Relaxed crystal structures

YPO4 (P21/c), relaxed in r2SCAN+rVV10:
{"group": "P2_1/c", "cell": {"a": 6.271, "b": 6.752, "c": 7.891, "beta": 126.26}, "sites": [["Y", "4e", 0.1862, 0.153, 0.2808], ["P", "4e", 0.3118, 0.6609, 0.1982], ["O", "4e", 0.1202, 0.661, 0.6146], ["O", "4e", 0.1823, -0.0013, 0.7485], ["O", "4e", 0.3437, 0.6007, 0.0266], ["O", "4e", 0.4035, 0.2091, 0.1174]]}

HfZrO4 (P-1), relaxed in r2SCAN+rVV10:
{"group": "P-1", "cell": {"a": 5.109, "b": 5.208, "c": 5.271, "alpha": 90.13, "beta": 99.22, "gamma": 89.88}, "sites": [["Hf", "2i", 0.278, 0.0407, 0.2083], ["Zr", "2i", 0.7244, 0.5421, 0.2905], ["O", "2i", 0.0758, 0.3418, 0.3357], ["O", "2i", 0.9274, 0.8432, 0.1627], ["O", "2i", 0.4466, 0.761, 0.4808], ["O", "2i", 0.5521, 0.256, 0.0192]]}

SnSO4 (Pnma), relaxed in r2SCAN+rVV10:
{"group": "Pnma", "cell": {"a": 8.722, "b": 5.344, "c": 7.076}, "sites": [["Sn", "4c", 0.215, 0.25, 0.2131], ["S", "4c", 0.0768, 0.25, 0.6764], ["O", "4c", -0.0766, 0.25, 0.5959], ["O", "4c", 0.2009, 0.25, 0.5313], ["O", "8d", 0.0993, 0.0234, 0.7962]]}

SrCa(O2)2 (I41/amd), relaxed in r2SCAN+rVV10:
{"group": "I4_1/amd", "origin": 1, "cell": {"a": 4.828, "c": 13.142}, "sites": [["Ca", "4a", 0, 0, 0], ["Sr", "4b", 0, 0, 0.5], ["O", "8e", 0, 0, 0.19], ["O", "8e", 0, 0, 0.3036]]}

SrCa(O2)2 (C2), relaxed in r2SCAN+rVV10:
{"group": "C2", "cell": {"a": 7.006, "b": 3.701, "c": 7.202, "beta": 118.67}, "sites": [["Sr", "2a", 0, 0, 0], ["Ca", "2b", 0, 0.3045, 0.5], ["O", "4c", 0.2278, 0.9991, 0.8201], ["O", "4c", 0.249, 0.3041, 0.3503]]}

LaYO2(O2) (P21/m), relaxed in r2SCAN:
{"group": "P2_1/m", "cell": {"a": 6.606, "b": 4.008, "c": 6.48, "beta": 98.4}, "sites": [["La", "2e", 0.5515, 0.25, 0.2664], ["Y", "2e", 0.9542, 0.25, 0.7261], ["O", "2e", 0.918, 0.25, 0.3615], ["O", "2e", 0.613, 0.25, 0.643], ["O", "2e", 0.1594, 0.25, 0.0677], ["O", "2e", 0.3134, 0.25, 0.9205]]}

LuYO2(O2) (P21/m), relaxed in r2SCAN+rVV10:
{"group": "P2_1/m", "cell": {"a": 6.766, "b": 3.649, "c": 6.092, "beta": 96.06}, "sites": [["Y", "2e", 0.5691, 0.25, 0.2704], ["Lu", "2e", 0.9327, 0.25, 0.728], ["O", "2e", 0.9006, 0.25, 0.3542], ["O", "2e", 0.6082, 0.25, 0.6476], ["O", "2e", 0.1535, 0.25, 0.0511], ["O", "2e", 0.3411, 0.25, 0.9473]]}

LaYO2(O2) (P21/m), relaxed in r2SCAN+rVV10:
{"group": "P2_1/m", "cell": {"a": 6.586, "b": 4.001, "c": 6.452, "beta": 98.3}, "sites": [["La", "2e", 0.5519, 0.25, 0.2659], ["Y", "2e", 0.954, 0.25, 0.7267], ["O", "2e", 0.9181, 0.25, 0.3615], ["O", "2e", 0.6124, 0.25, 0.6437], ["O", "2e", 0.1588, 0.25, 0.0695], ["O", "2e", 0.3126, 0.25, 0.9206]]}

YScO2(O2) (P21/m), relaxed in r2SCAN:
{"group": "P2_1/m", "cell": {"a": 6.67, "b": 3.552, "c": 5.989, "beta": 96.26}, "sites": [["Y", "2e", 0.573, 0.25, 0.2701], ["Sc", "2e", 0.9346, 0.25, 0.7238], ["O", "2e", 0.9117, 0.25, 0.3562], ["O", "2e", 0.6217, 0.25, 0.6493], ["O", "2e", 0.1455, 0.25, 0.0433], ["O", "2e", 0.3386, 0.25, 0.9478]]}

TmLuO2(O2) (P21/m), relaxed in r2SCAN+rVV10:
{"group": "P2_1/m", "cell": {"a": 6.733, "b": 3.594, "c": 6.025, "beta": 95.97}, "sites": [["Tm", "2e", 0.5689, 0.25, 0.2714], ["Lu", "2e", 0.9304, 0.25, 0.7283], ["O", "2e", 0.8952, 0.25, 0.3528], ["O", "2e", 0.604, 0.25, 0.6465], ["O", "2e", 0.1552, 0.25, 0.0503], ["O", "2e", 0.3455, 0.25, 0.9493]]}

TmLuO2(O2) (P21/m), relaxed in r2SCAN:
{"group": "P2_1/m", "cell": {"a": 6.751, "b": 3.603, "c": 6.05, "beta": 95.92}, "sites": [["Tm", "2e", 0.569, 0.25, 0.2716], ["Lu", "2e", 0.9303, 0.25, 0.7281], ["O", "2e", 0.8952, 0.25, 0.3533], ["O", "2e", 0.6038, 0.25, 0.646], ["O", "2e", 0.1552, 0.25, 0.0497], ["O", "2e", 0.3457, 0.25, 0.95]]}

TmLuO2(O2) (P-1), relaxed in r2SCAN+rVV10:
{"group": "P-1", "cell": {"a": 5.989, "b": 5.473, "c": 5.467, "alpha": 98.25, "beta": 98.39, "gamma": 71.39}, "sites": [["Tm", "2i", 0.3124, 0.0595, 0.2233], ["Lu", "2i", 0.679, 0.4437, 0.2704], ["O", "2i", 0.0523, 0.4104, 0.396], ["O", "2i", 1.0372, 0.8626, 0.037], ["O", "2i", 0.4405, 0.7715, 0.4953], ["O", "2i", 0.4515, 0.2651, -0.0058]]}

TmLuO2(O2) (P2/m), relaxed in r2SCAN+rVV10:
{"group": "P2/m", "cell": {"a": 6.735, "b": 3.594, "c": 6.027, "beta": 95.96}, "sites": [["Tm", "2m", 0.3189, 0, 0.2712], ["Lu", "2n", 0.8194, 0.5, 0.272], ["O", "2m", 0.645, 0, 0.3534], ["O", "2n", 0.1461, 0.5, 0.3529], ["O", "2m", 0.9052, 0, 0.0512], ["O", "2n", 0.4045, 0.5, 0.0497]]}
